Relaxed crystal structures

ZnNiPt2O6 (Cmmm), relaxed in r2SCAN+U:
{"group": "Cmmm", "cell": {"a": 6.932, "b": 9.758, "c": 3.136}, "sites": [["Zn", "2a", 0, 0, 0], ["Ni", "2b", 0.5, 0, 0], ["Pt", "4f", 0.25, 0.25, 0.5], ["O", "4j", 0, 0.1448, 0.5], ["O", "8p", 0.1971, 0.3739, 0]]}

ZnNiGe2O6 (R3), relaxed in r2SCAN+U:
{"group": "R3", "cell": {"a": 4.949, "c": 13.784}, "sites": [["Zn", "3a", 0, 0, 0.366], ["Ni", "3a", 0, 0, 0.6429], ["Ge", "3a", 0, 0, 0.1553], ["Ge", "3a", 0, 0, 0.8457], ["O", "9b", 0.3166, 0.0214, 0.2415], ["O", "9b", 0.6833, 0.9712, 0.7549]]}

CdNiPd2O6 (Cmmm), relaxed in r2SCAN+U:
{"group": "Cmmm", "cell": {"a": 7.073, "b": 9.959, "c": 3.116}, "sites": [["Cd", "2a", 0, 0, 0], ["Ni", "2b", 0.5, 0, 0], ["Pd", "4f", 0.25, 0.25, 0.5], ["O", "4j", 0, 0.1617, 0.5], ["O", "8p", 0.1934, 0.3744, 0]]}

CdNiPt2O6 (Cmmm), relaxed in r2SCAN+U:
{"group": "Cmmm", "cell": {"a": 7.088, "b": 9.997, "c": 3.158}, "sites": [["Cd", "2a", 0, 0, 0], ["Ni", "2b", 0.5, 0, 0], ["Pt", "4f", 0.25, 0.25, 0.5], ["O", "4j", 0, 0.1594, 0.5], ["O", "8p", 0.1942, 0.3725, 0]]}

NiPd(BO3)2 (R-3), relaxed in r2SCAN+U:
{"group": "R-3", "cell": {"a": 4.63, "c": 14.526}, "sites": [["Ni", "3a", 0, 0, 0], ["Pd", "3b", 0, 0, 0.5], ["B", "6c", 0, 0, 0.2454], ["O", "18f", 0.2951, -0.003, 0.2477]]}

NiMo(BO3)2 (R-3), relaxed in r2SCAN+U:
{"group": "R-3", "cell": {"a": 4.671, "c": 14.802}, "sites": [["Ni", "3a", 0, 0, 0], ["Mo", "3b", 0, 0, 0.5], ["B", "6c", 0, 0, 0.2507], ["O", "18f", 0.2916, -0.006, 0.2498]]}

NiCr(BO3)2 (R-3), relaxed in r2SCAN+U:
{"group": "R-3", "cell": {"a": 4.587, "c": 14.186}, "sites": [["Ni", "3a", 0, 0, 0], ["Cr", "3b", 0, 0, 0.5], ["B", "6c", 0, 0, 0.2458], ["O", "18f", 0.2913, -0.0168, 0.2462]]}

NiRu(BO3)2 (R-3), relaxed in r2SCAN+U:
{"group": "R-3", "cell": {"a": 4.639, "c": 14.533}, "sites": [["Ni", "3a", 0, 0, 0], ["Ru", "3b", 0, 0, 0.5], ["B", "6c", 0, 0, 0.2476], ["O", "18f", 0.2926, -0.0077, 0.2482]]}
